Relaxed structures: P-4m2 Si3Ge(210) [diamond structure (310)] on P-3m1 Ba3MgNb2O9(01-11)

2 cells of Si3Ge(210) on 2 of Ba3MgNb2O9(01-11), with [001] along [2-1-10]; the film is strained by +4.8% and +0.1% in the plane and −1.8% along its normal. The learned potential PET-MAD placed the film on the substrate, for up to three pairs of terminations. DFT then relaxed up to 6 Å on each side of the interface, with the rest of the substrate held and the rest of the film rigid, and the same atoms of each slab alone.

The interface (Ba30Ge26H12Mg10Nb20O90Si78), relaxed in r2SCAN+rVV10:
266
Lattice="5.7618 0 0 0 17.3101 0 0 0 56" pbc="T T F"
O 5.761 8.629 6.604
O 2.88 17.284 6.604
O 5.761 2.832 6.74
O 2.88 11.487 6.74
Ba 2.885 2.678 6.78
O 2.881 5.715 6.75
Ba 0.005 5.959 6.772
Ba 2.886 8.606 6.809
Ba 0.004 11.333 6.78
O 0 14.37 6.75
Ba 2.886 14.614 6.772
Ba 0.005 17.261 6.809
O 1.397 1.469 8.73
O 4.365 1.47 8.73
Nb 0.002 2.818 8.666
O 1.425 4.285 8.717
O 4.331 4.281 8.718
Nb 2.883 5.786 8.726
O 1.478 7.128 8.72
O 4.286 7.128 8.719
Mg 0.001 8.635 8.703
O 1.484 10.125 8.73
O 4.278 10.124 8.73
Nb 2.883 11.473 8.666
O 1.45 12.936 8.718
O 4.306 12.94 8.717
Nb 0.002 14.441 8.726
O 1.405 15.783 8.719
O 4.359 15.783 8.72
Mg 2.882 17.29 8.703
O 2.881 5.702 10.697
O 0 14.357 10.697
O 0 2.853 10.781
Ba 2.884 2.869 10.799
Ba 0.002 5.744 10.789
O -0.001 8.639 10.847
Ba 2.882 8.611 10.78
Ba 0.003 11.524 10.799
O 2.881 11.508 10.781
Ba 2.883 14.399 10.789
Ba 0.001 17.266 10.78
O 2.88 17.294 10.847
O 1.441 1.414 12.817
O 4.321 1.414 12.817
O 1.401 4.245 12.807
O 4.36 4.245 12.807
Mg 2.881 5.741 12.817
O 1.401 7.238 12.828
O 4.36 7.238 12.828
Nb 0 8.554 12.766
O 1.441 10.069 12.817
O 4.321 10.069 12.817
O 1.48 12.9 12.807
O 4.282 12.9 12.807
Mg 0 14.396 12.817
O 1.48 15.893 12.828
O 4.282 15.893 12.828
Nb 2.881 17.209 12.766
Nb 0 2.929 12.868
Nb 2.881 11.584 12.868
O 0 2.845 14.79
O 2.881 11.5 14.79
Ba 2.881 2.86 14.855
Ba 0 5.746 14.856
O 2.881 5.761 14.922
O 0 8.63 14.856
Ba 2.881 8.63 14.856
Ba 0 11.515 14.855
O 0 14.416 14.922
Ba 2.881 14.401 14.856
Ba 0 17.285 14.856
O 2.881 17.285 14.856
Nb 2.881 5.677 16.843
Nb 0 14.332 16.843
Nb 2.881 0.052 16.945
O 1.48 1.368 16.884
O 4.282 1.368 16.884
Mg 0 2.865 16.894
O 1.48 4.361 16.905
O 4.282 4.361 16.905
O 1.441 7.192 16.894
O 4.321 7.192 16.894
Nb 0 8.707 16.945
O 1.401 10.023 16.884
O 4.36 10.023 16.884
Mg 2.881 11.52 16.894
O 1.401 13.016 16.905
O 4.36 13.016 16.905
O 1.441 15.847 16.894
O 4.321 15.847 16.894
Ba 2.881 2.869 18.934
Ba 0 5.754 18.933
O 2.881 5.754 18.933
O 0 8.623 18.867
Ba 2.881 8.638 18.932
Ba 0 11.524 18.934
O 0 14.409 18.933
Ba 2.881 14.409 18.933
Ba 0 17.293 18.932
O 2.881 17.278 18.867
O 0 2.884 18.999
O 2.881 11.539 18.999
Nb 5.721 2.825 20.912
O 4.305 4.304 20.946
Nb 2.922 11.437 20.928
O 4.332 12.98 20.936
O 4.343 15.8 20.941
O 1.35 1.469 21.037
O 4.314 1.493 20.993
O 1.429 4.306 20.982
Nb 2.889 5.842 21.01
O 1.493 7.133 20.96
O 4.295 7.133 20.951
O 1.525 10.119 20.992
O 4.325 10.142 21.006
O 1.427 12.987 20.976
Nb 5.751 14.457 21.01
O 1.375 15.811 20.968
Mg 2.846 17.271 20.954
Mg 0.041 8.632 21.053
O 2.92 5.76 22.947
Ba 5.633 17.26 22.929
Ba 2.749 2.903 22.972
O 5.7 2.927 23.002
Ba 0.152 11.469 23.035
O 2.884 11.626 22.95
O 5.699 14.458 22.953
Ba 0.024 5.849 23.136
Ba 3.009 8.594 23.071
Ba 2.855 14.377 23.055
O 0.032 8.567 23.193
O 2.907 17.191 23.188
O 1.322 1.461 24.786
O 1.64 10.143 24.838
O 4.371 12.886 24.919
Nb 5.415 2.763 24.972
O 4.285 4.208 25.008
O 1.437 4.367 25.029
Mg 2.915 5.747 24.973
O 4.481 10.044 25.02
Nb 3.225 11.396 24.997
Mg 5.709 14.392 24.985
O 1.234 15.991 25.007
Nb 2.517 17.307 25.038
O 4.191 1.334 25.105
O 1.523 7.249 25.142
O 1.594 13.117 25.125
Nb 0.344 8.646 25.266
O 4.366 7.095 25.365
O 3.954 15.802 25.608
Si 1.128 3.977 26.631
Si 1.882 13.391 26.762
Si 4.665 7.32 27.019
Si 3.68 15.025 27.089
Ge 2.707 11.35 27.551
Ge 2.8 2.721 27.729
Si 1.249 9.487 27.794
Si 1.577 0.756 27.924
Si 0.029 5.452 28.024
Si 5.672 13.916 27.976
Ge 2.914 7.912 28.651
Si 4.628 3.569 28.885
Si 4.478 12.076 28.915
Ge 2.918 16.389 28.907
Si 0.126 1.683 29.621
Si 1.55 6.158 29.655
Si 0.082 10.31 29.685
Si 1.396 14.711 29.724
Ge 2.903 4.322 30.509
Si 4.378 8.645 30.486
Ge 2.937 12.978 30.545
Si 4.439 17.287 30.521
Si 1.482 2.562 31.37
Si 0.066 6.94 31.363
Si 1.487 11.221 31.376
Si 0.052 15.582 31.431
Ge 2.95 0.857 32.235
Si 4.426 5.184 32.236
Ge 2.95 9.512 32.235
Si 4.426 13.84 32.236
Si 0.07 3.454 33.085
Si 1.492 7.781 33.086
Si 0.07 12.109 33.085
Si 1.492 16.436 33.086
Si 4.426 1.722 33.934
Ge 2.95 6.05 33.933
Si 4.426 10.377 33.934
Ge 2.95 14.705 33.933
Si 1.492 4.319 34.784
Si 0.07 8.647 34.783
Si 1.492 12.974 34.784
Si 0.07 17.302 34.783
Ge 2.95 2.588 35.631
Si 4.426 6.915 35.632
Ge 2.95 11.243 35.631
Si 4.426 15.571 35.632
Si 1.492 0.857 36.482
Si 0.07 5.185 36.481
Si 1.492 9.512 36.482
Si 0.07 13.84 36.481
Si 4.426 3.454 37.33
Ge 2.95 7.781 37.329
Si 4.426 12.108 37.33
Ge 2.95 16.436 37.329
Si 0.07 1.723 38.179
Si 1.492 6.05 38.18
Si 0.07 10.378 38.179
Si 1.492 14.705 38.18
Ge 2.95 4.319 39.027
Si 4.426 8.646 39.028
Ge 2.95 12.974 39.027
Si 4.426 17.302 39.028
Si 1.492 2.588 39.878
Si 0.07 6.916 39.877
Si 1.492 11.243 39.878
Si 0.07 15.571 39.877
Ge 2.95 0.857 40.725
Si 4.426 5.184 40.726
Ge 2.95 9.512 40.725
Si 4.426 13.84 40.726
Si 0.07 3.454 41.575
Si 1.492 7.781 41.576
Si 0.07 12.109 41.575
Si 1.492 16.436 41.576
Si 4.426 1.722 42.424
Ge 2.95 6.05 42.423
Si 4.426 10.377 42.424
Ge 2.95 14.705 42.423
Si 0.081 -0.001 43.27
Si 1.483 4.323 43.268
Si 0.081 8.654 43.27
Si 1.483 12.978 43.268
Ge 2.942 2.603 44.129
Si 4.437 6.929 44.117
Ge 2.942 11.258 44.129
Si 4.437 15.584 44.117
Si 1.496 0.858 44.977
Si 0.073 5.194 44.964
Si 1.496 9.513 44.977
Si 0.073 13.849 44.964
Si 4.425 3.484 45.813
Ge 2.948 7.76 45.818
Si 4.425 12.139 45.813
Ge 2.948 16.415 45.818
Si 5.736 1.685 46.597
Si 5.736 10.34 46.597
Si 1.501 6.034 46.658
Si 1.501 14.689 46.658
Ge 3.031 4.406 47.529
Si 4.434 8.61 47.494
Ge 3.031 13.061 47.529
Si 4.434 17.265 47.494
H 0.747 2.188 47.766
H 0.747 10.843 47.766
H 2.325 3.283 48.273
H 2.325 11.938 48.273
Si 0.315 7.15 48.356
Si 0.315 15.805 48.356
H 3.643 0.521 48.63
H 3.879 5.12 48.573
H 3.643 9.176 48.63
H 3.879 13.775 48.573
H 1.293 8.026 49.065
H 1.293 16.681 49.065
H 5.538 6.213 49.372
H 5.538 14.868 49.372

The strained slab of P-4m2 Si3Ge(210) [diamond structure (310)] alone (Ge26H12Si78), relaxed in r2SCAN+rVV10:
116
Lattice="5.7618 0 0 0 17.3101 0 0 0 35.84" pbc="T T F"
Si 1.947 4.792 6.281
Si 1.947 13.447 6.281
Si 3.616 6.081 7.323
Si 3.616 14.736 7.323
Ge 2.601 2.816 7.389
Ge 2.601 11.47 7.389
Si 1.267 0.831 7.559
Si 1.267 9.486 7.559
Si 0.061 5.197 7.753
Si 0.061 13.852 7.753
Ge 2.807 7.899 8.64
Ge 2.807 16.554 8.64
Si 4.532 3.39 8.665
Si 4.531 12.044 8.665
Si 0.106 1.639 9.497
Si 1.369 6.11 9.536
Si 0.106 10.294 9.497
Si 1.369 14.765 9.536
Ge 2.883 4.32 10.324
Si 4.371 8.635 10.343
Ge 2.883 12.975 10.325
Si 4.371 17.29 10.343
Si 1.439 2.569 11.216
Si 1.438 11.224 11.216
Si 5.742 6.921 11.256
Si 5.742 15.576 11.256
Ge 2.892 0.845 12.07
Si 4.367 5.173 12.071
Ge 2.892 9.5 12.07
Si 4.367 13.828 12.071
Si 0.011 3.442 12.92
Si 1.433 7.769 12.921
Si 0.011 12.097 12.92
Si 1.433 16.425 12.921
Si 4.367 1.711 13.769
Ge 2.892 6.038 13.768
Si 4.367 10.366 13.769
Ge 2.892 14.693 13.768
Si 1.433 4.308 14.619
Si 0.011 8.635 14.618
Si 1.433 12.962 14.619
Si 0.011 17.29 14.618
Ge 2.892 2.576 15.466
Si 4.367 6.904 15.467
Ge 2.892 11.231 15.466
Si 4.367 15.559 15.467
Si 1.433 0.846 16.317
Si 0.011 5.173 16.316
Si 1.433 9.501 16.317
Si 0.011 13.828 16.316
Si 4.367 3.442 17.165
Ge 2.892 7.769 17.164
Si 4.367 12.097 17.165
Ge 2.892 16.424 17.164
Si 0.011 1.711 18.014
Si 1.433 6.038 18.015
Si 0.011 10.366 18.014
Si 1.433 14.694 18.015
Ge 2.892 4.307 18.862
Si 4.367 8.635 18.863
Ge 2.892 12.962 18.862
Si 4.367 17.29 18.863
Si 1.433 2.576 19.713
Si 0.011 6.904 19.712
Si 1.433 11.232 19.713
Si 0.011 15.559 19.712
Ge 2.892 0.845 20.56
Si 4.367 5.173 20.561
Ge 2.892 9.5 20.56
Si 4.367 13.828 20.561
Si 0.011 3.442 21.41
Si 1.433 7.769 21.411
Si 0.011 12.097 21.41
Si 1.433 16.425 21.411
Si 4.367 1.711 22.259
Ge 2.892 6.038 22.258
Si 4.367 10.366 22.259
Ge 2.892 14.693 22.258
Si 1.425 4.311 23.103
Si 0.022 8.643 23.105
Si 1.424 12.966 23.103
Si 0.022 17.298 23.105
Ge 2.883 2.592 23.964
Si 4.378 6.917 23.952
Ge 2.883 11.247 23.964
Si 4.378 15.572 23.952
Si 1.437 0.846 24.812
Si 0.014 5.182 24.799
Si 1.437 9.501 24.812
Si 0.014 13.837 24.799
Si 4.367 3.473 25.648
Si 4.367 12.128 25.648
Ge 2.889 7.749 25.653
Ge 2.889 16.404 25.653
Si 5.677 1.674 26.432
Si 5.677 10.329 26.432
Si 1.442 6.023 26.493
Si 1.442 14.678 26.493
Si 4.375 8.599 27.328
Si 4.375 17.254 27.328
Ge 2.972 4.395 27.363
Ge 2.972 13.05 27.363
H 0.688 2.176 27.601
H 0.688 10.832 27.601
H 2.266 3.272 28.107
H 2.266 11.927 28.107
Si 0.256 7.139 28.191
Si 0.256 15.794 28.191
H 3.82 5.109 28.408
H 3.82 13.764 28.408
H 3.584 0.509 28.465
H 3.584 9.164 28.465
H 1.234 8.015 28.9
H 1.234 16.67 28.9
H 5.479 6.201 29.207
H 5.479 14.856 29.207

The interface (Ba30Ge26H12Mg10Nb20O90Si78), relaxed in r2SCAN+rVV10:
266
Lattice="5.7618 0 0 0 17.3101 0 0 0 57.6" pbc="T T F"
O 1.377 1.495 7.032
O 4.388 1.495 7.032
O 1.434 4.282 7.023
O 4.33 4.282 7.03
O 1.501 7.085 7.04
O 4.263 7.087 7.038
Mg 0.001 8.623 7.042
O 1.507 10.15 7.032
O 4.258 10.15 7.032
O 1.449 12.937 7.03
O 4.315 12.937 7.023
O 1.382 15.742 7.038
O 4.382 15.74 7.04
Mg 2.882 17.278 7.042
Nb 0.003 2.79 7.133
Nb 2.883 11.445 7.133
Nb 2.883 5.791 7.152
Nb 0.002 14.446 7.152
Ba 2.883 2.836 8.979
O 0.002 2.853 9.041
O 2.881 5.711 9.02
Ba 0.002 5.759 8.965
Ba 2.881 8.603 8.966
Ba 0.003 11.491 8.979
O 2.883 11.508 9.041
O 0 14.366 9.02
Ba 2.883 14.414 8.965
Ba 0 17.258 8.966
O 0.001 8.642 9.122
O 2.882 17.297 9.122
Nb 5.761 8.548 11.038
Nb 2.88 17.203 11.038
O 1.435 1.417 11.104
O 4.33 1.419 11.102
O 1.397 4.232 11.095
O 4.365 4.232 11.096
Mg 2.88 5.739 11.109
O 1.398 7.24 11.121
O 4.363 7.24 11.119
O 1.449 10.074 11.102
O 4.315 10.072 11.104
O 1.484 12.887 11.096
O 4.278 12.887 11.095
Mg 5.761 14.394 11.109
O 1.482 15.895 11.119
O 4.279 15.895 11.121
Nb 5.761 2.922 11.189
Nb 2.88 11.577 11.189
O 0 2.845 13.08
Ba 2.881 2.86 13.145
Ba 0 5.746 13.147
O 0 8.63 13.146
Ba 2.881 8.63 13.146
Ba 0 11.515 13.145
O 2.881 11.5 13.08
Ba 2.881 14.401 13.147
Ba 0 17.285 13.146
O 2.881 17.285 13.146
O 2.881 5.761 13.212
O 0 14.416 13.212
Nb 2.881 5.677 15.133
Nb 0 14.332 15.133
Nb 2.881 0.052 15.236
O 1.48 1.368 15.174
O 4.282 1.368 15.174
Mg 0 2.865 15.184
O 1.48 4.361 15.195
O 4.282 4.361 15.195
O 1.441 7.192 15.184
O 4.321 7.192 15.184
Nb 0 8.707 15.236
O 1.401 10.023 15.174
O 4.36 10.023 15.174
Mg 2.881 11.52 15.184
O 1.401 13.016 15.195
O 4.36 13.016 15.195
O 1.441 15.847 15.184
O 4.321 15.847 15.184
Ba 2.881 2.869 17.224
Ba 0 5.754 17.223
O 2.881 5.754 17.223
O 0 8.623 17.157
Ba 2.881 8.638 17.222
Ba 0 11.524 17.224
O 0 14.409 17.223
Ba 2.881 14.409 17.223
Ba 0 17.293 17.222
O 2.881 17.278 17.157
O 0 2.884 17.289
O 2.881 11.539 17.289
Nb 0 2.8 19.21
Nb 2.881 11.455 19.21
O 1.401 1.484 19.272
O 4.36 1.484 19.272
O 1.441 4.315 19.262
O 4.321 4.315 19.262
Nb 2.881 5.83 19.313
O 1.48 7.146 19.251
O 4.282 7.146 19.251
Mg 0 8.643 19.262
O 1.48 10.139 19.272
O 4.282 10.139 19.272
O 1.441 12.97 19.262
O 4.321 12.97 19.262
Nb 0 14.485 19.313
O 1.401 15.801 19.251
O 4.36 15.801 19.251
Mg 2.881 17.298 19.262
O 2.883 5.734 21.243
O 0.002 14.395 21.228
O 0.001 2.939 21.317
Ba 2.883 2.85 21.3
Ba 5.76 5.768 21.31
Ba 2.875 8.647 21.3
Ba 0.002 11.505 21.284
O 2.882 11.52 21.279
Ba 2.885 14.434 21.275
Ba 0.009 17.306 21.295
O 2.898 0.034 21.355
O 5.748 8.597 21.406
O 1.449 1.465 23.313
O 4.336 1.471 23.328
Mg 2.872 5.746 23.253
O 1.449 10.067 23.319
O 4.297 10.07 23.317
O 1.492 12.908 23.295
O 4.288 12.902 23.316
O 1.491 15.923 23.321
O 4.301 15.92 23.326
Nb 2.897 17.24 23.315
Nb 5.749 8.583 23.389
Nb 2.886 11.583 23.368
Mg 0.016 14.407 23.352
Nb 0.007 2.917 23.466
O 1.413 4.301 23.487
O 4.344 4.29 23.519
O 1.411 7.219 23.465
O 4.326 7.212 23.478
Ba 2.909 14.415 25.232
O 2.903 0.055 25.289
O 0.052 2.735 25.335
Ba 5.749 5.801 25.349
O 5.739 8.737 25.325
O 2.858 11.492 25.275
Ba 2.879 2.732 25.42
Ba 2.845 8.729 25.354
Ba 0.028 11.717 25.368
O 0.045 14.432 25.399
Ba 0.037 17.048 25.397
O 2.672 5.963 26.148
Si 2.805 5.807 27.766
Si 4.599 4.237 28.305
Si 4.474 12.904 28.294
Si 2.749 14.48 28.597
Ge 3.435 16.714 28.836
Ge 3.434 7.872 28.916
Si 2.083 1.328 29.024
Si 2.14 9.842 29.047
Si 0.784 5.4 29.104
Si 0.567 14.049 29.253
Ge 3.617 2.926 30.028
Si 5.406 7.285 30.009
Ge 3.56 11.521 30.047
Si 5.336 16.021 30.085
Si 0.865 0.48 30.894
Si 2.144 4.625 30.9
Si 0.843 9.086 30.894
Si 2.147 13.261 30.957
Ge 3.631 6.426 31.65
Si 5.127 2.134 31.728
Si 5.127 10.772 31.718
Ge 3.638 15.1 31.704
Si 0.745 3.854 32.624
Si 2.221 8.185 32.59
Si 2.206 16.851 32.594
Si 0.712 12.496 32.656
Ge 3.655 1.269 33.446
Si 5.13 5.596 33.447
Ge 3.655 9.924 33.446
Si 5.13 14.251 33.447
Si 2.196 2.999 34.297
Si 0.774 7.327 34.296
Si 2.196 11.654 34.297
Si 0.774 15.982 34.296
Si 5.13 0.403 35.145
Ge 3.655 4.731 35.144
Si 5.13 9.058 35.145
Ge 3.655 13.386 35.144
Si 0.774 2.134 35.994
Si 2.196 6.461 35.995
Si 0.774 10.789 35.994
Si 2.196 15.117 35.995
Si 5.13 3.865 36.843
Ge 3.655 8.193 36.842
Si 5.13 12.52 36.843
Ge 3.655 16.848 36.842
Si 2.196 1.268 37.693
Si 0.774 5.596 37.692
Si 2.196 9.924 37.693
Si 0.774 14.251 37.692
Ge 3.655 3 38.54
Si 5.13 7.327 38.541
Ge 3.655 11.655 38.54
Si 5.13 15.982 38.541
Si 0.774 0.403 39.39
Si 2.196 4.731 39.391
Si 0.774 9.058 39.39
Si 2.196 13.386 39.391
Si 5.13 2.134 40.239
Ge 3.655 6.462 40.238
Si 5.13 10.789 40.239
Ge 3.655 15.117 40.238
Si 0.774 3.865 41.088
Si 2.196 8.193 41.089
Si 0.774 12.52 41.088
Si 2.196 16.848 41.089
Ge 3.655 1.269 41.936
Si 5.13 5.596 41.937
Ge 3.655 9.924 41.936
Si 5.13 14.251 41.937
Si 2.196 2.999 42.787
Si 0.774 7.327 42.786
Si 2.196 11.654 42.787
Si 0.774 15.982 42.786
Si 5.13 0.403 43.635
Ge 3.655 4.731 43.634
Si 5.13 9.058 43.635
Ge 3.655 13.386 43.634
Si 0.784 2.126 44.481
Si 2.187 6.458 44.479
Si 0.784 10.781 44.481
Si 2.187 15.113 44.479
Si 5.141 3.852 45.328
Ge 3.646 8.177 45.34
Si 5.141 12.507 45.328
Ge 3.646 16.832 45.34
Si 2.2 1.268 46.188
Si 0.777 5.587 46.175
Si 2.2 9.923 46.188
Si 0.777 14.242 46.175
Ge 3.652 3.02 47.029
Si 5.13 7.296 47.024
Ge 3.652 11.675 47.029
Si 5.13 15.951 47.024
Si 0.678 0.44 47.808
Si 0.678 9.095 47.808
Si 2.205 4.746 47.869
Si 2.205 13.401 47.869
Si 5.138 2.17 48.705
Ge 3.735 6.374 48.739
Si 5.138 10.825 48.705
Ge 3.735 15.029 48.739
H 1.451 8.593 48.977
H 1.451 17.248 48.977
H 3.029 7.497 49.484
H 3.029 16.152 49.484
Si 1.019 3.63 49.567
Si 1.019 12.285 49.567
H 4.348 1.605 49.841
H 4.583 5.66 49.784
H 4.348 10.26 49.841
H 4.583 14.315 49.784
H 1.997 2.754 50.276
H 1.997 11.409 50.276
H 0.48 4.568 50.583
H 0.48 13.223 50.583
